Relaxed structures: In0.375Ga0.625As/In0.5625Ga0.4375As on In0.375Ga0.625As(001)

Each layer is strained to the substrate's lattice, and an alloy is one quasirandom cell.

A superlattice of the two layers (As48Ga26In22), relaxed in r2SCAN:
96
Lattice="8.2222 0 0 0 8.2222 0 0 0 35.3859" pbc="T T T"
Ga 8.208 4.172 0.639
Ga 4.122 4.164 0.652
Ga 4.124 8.16 0.679
In 8.208 8.167 0.659
As 2.054 4.203 2.012
As 6.165 4.224 2.04
As 2.158 8.122 2.13
As 6.063 8.107 2.159
In 2.094 2.09 3.558
In 6.127 2.092 3.558
Ga 2.09 6.123 3.556
Ga 6.132 6.124 3.587
As 0.007 6.158 4.907
As 4.103 6.058 5.027
As 0 2.046 5.073
As 4.11 2.161 5.193
In 0.002 4.145 6.583
Ga 4.109 4.148 6.595
In 0.002 8.172 6.588
In 4.108 8.183 6.59
As 2.156 4.127 8.082
As 6.066 4.129 8.079
As 2.055 8.215 8.195
As 6.166 8.214 8.192
Ga 2.089 2.094 9.51
Ga 6.133 2.094 9.51
Ga 2.088 6.137 9.504
Ga 6.134 6.137 9.504
As 0 6.069 10.812
As 0.001 2.163 10.854
As 4.11 6.162 10.913
As 4.109 2.056 10.957
Ga 0.002 4.145 12.307
Ga 4.109 4.138 12.317
In 0.003 8.201 12.322
Ga 4.109 8.187 12.321
As 2.057 4.191 13.697
As 6.165 4.185 13.686
As 2.167 8.135 13.8
As 6.057 8.141 13.788
In 6.122 2.084 15.249
Ga 2.096 6.131 15.213
Ga 6.129 6.13 15.184
In 2.101 2.084 15.252
As 8.208 6.174 16.52
As 4.132 6.063 16.658
As -0.001 2.029 16.758
As 4.112 2.155 16.897
In 8.203 4.174 18.198
Ga 4.132 4.176 18.253
In 8.197 8.14 18.26
In 4.132 8.154 18.269
As 6.09 4.141 19.748
As 2.136 4.224 19.67
As 2.05 8.107 19.832
As 6.167 8.208 19.91
In 2.067 2.109 21.213
Ga 6.155 2.117 21.196
Ga 2.067 6.107 21.217
Ga 6.155 6.117 21.218
As 4.114 6.076 22.602
As 8.22 6.065 22.584
As 4.224 2.154 22.694
As 8.111 2.161 22.676
Ga 4.149 4.149 24.114
Ga 8.185 4.147 24.111
In 4.149 8.193 24.128
In 8.178 8.192 24.13
As 2.057 4.118 25.439
As 6.166 4.216 25.56
As 2.063 0.012 25.653
As 6.152 8.121 25.773
In 2.08 2.131 27.144
In 6.151 2.118 27.15
In 2.077 6.109 27.141
Ga 6.155 6.106 27.144
As 8.119 6.132 28.588
As 0.006 2.071 28.701
As 4.224 6.056 28.664
As 4.115 2.17 28.78
Ga 4.156 4.147 30.213
In 4.152 8.191 30.2
In 8.176 8.18 30.209
In 8.184 4.138 30.254
As 2.173 4.212 31.649
As 2.056 8.114 31.741
As 6.053 4.103 31.781
As 6.16 0.016 31.874
In 2.091 2.081 33.172
Ga 6.12 2.089 33.236
Ga 2.097 6.132 33.155
Ga 6.13 6.142 33.174
As 0.006 6.066 34.479
As 8.137 2.158 34.634
As 4.11 6.169 34.597
As 4.185 2.045 34.752
